K2PbF2Cl2 (I4/mmm)

This crystal was built from Cs2PbF2Cl2 (I4/mmm; itself a constructed crystal) by replacing Cs by K.

How was it computed?
Our DFT code relaxed the cell in HSE06, with our DFT code's soft PAW datasets, plane waves to 420 eV, Gaussian smearing of 0.02 eV. A copy was also relaxed with r2SCAN (our DFT code) and r2SCAN+rVV10+SOC (our DFT code).

Computing times, on virtual CPUs of a shared Intel Xeon server
Method | k-points | One run
HSE06 (our DFT code) | 6×6×6 | 86 s on 4 CPUs
r2SCAN (our DFT code) | 6×6×6 | 2.1 min on 1 CPU
r2SCAN+rVV10+SOC (our DFT code) | 6×6×6 | 3.1 min on 1 CPU
HSE06+BSE (VASP) | 5×5×5 | not given
One run is the wall time to compute the 7-atom cell from scratch, at fixed geometry with those k-points, plus any analysis of its bands, orbitals and charges, which differs between methods. The time of a method with +BSE in its name includes its semilocal bands and screening, but not the run whose gap it borrows.

A machine-learned potential finds that this structure, once disturbed, distorts and gains at least 32 meV per atom.

Where are the atoms?
The crystal is tetragonal (I4/mmm). Its primitive cell in extended XYZ format, in Å:
7
Lattice="0 -4.7656 0 -4.7656 0 0 2.3828 -2.3828 -8.4123" pbc="T T T"
F 0 -2.383 0
F -2.383 0 0
Cl -2.383 -2.383 -5.507
Cl 0 -4.766 -2.905
K -2.383 -2.383 -2.376
K 0 -4.766 -6.036
Pb 0 0 0

K has 5 Cl at 3.13 to 3.41 Å; Pb has 2 Cl at 2.91 and 4 F at 2.38 Å.

What is known of its stability?
At 0 K, HSE06 finds it unstable, with imaginary vibration at the zone centre (down to 78i cm⁻¹).

What does the calculation predict?
Property | Method and value
Band gap (eV) | HSE06 gives 4.50, r2SCAN gives 3.82, r2SCAN+rVV10+SOC gives 2.80
Formation energy (eV/atom) | HSE06 gives −2.157, r2SCAN gives −2.299, r2SCAN+rVV10+SOC gives −2.279
Volume per atom (Å³) | HSE06 gives 27.29, r2SCAN gives 26.54, r2SCAN+rVV10+SOC gives 25.80
Harmonic-mean electron mass (m_e) | r2SCAN gives 0.619, r2SCAN+rVV10+SOC gives 0.654
Harmonic-mean hole mass (m_e) | r2SCAN gives 0.60, r2SCAN+rVV10+SOC gives 0.56

In HSE06 the gap is direct. Excitons were added by the Bethe-Salpeter equation (HSE06+BSE, in VASP), on PBEsol bands moved rigidly to the gap of HSE06. In tests, such excitons' binding energies lay up to 35% above those of published calculations. The ions are held still. In a polar crystal their screening weakens the real binding, at times severalfold if it is well under 1 eV. The equation's k-mesh and limited bands can put its refractive index 5% off, or 10% near the absorption edge. HSE06's gap is often 1 to 3 eV too narrow in a wide-gap crystal, and about 1 eV in a thin film, which puts the excitons too low by as much, and an index up to 15% too high. In HSE06+BSE, the lowest direct exciton's binding energy is 0.78 eV, the lowest bright exciton's energy is 3.72 eV and the mean refractive index at 589 nm is 1.89. The binding energy counts from the smallest direct gap, and that exciton is bright.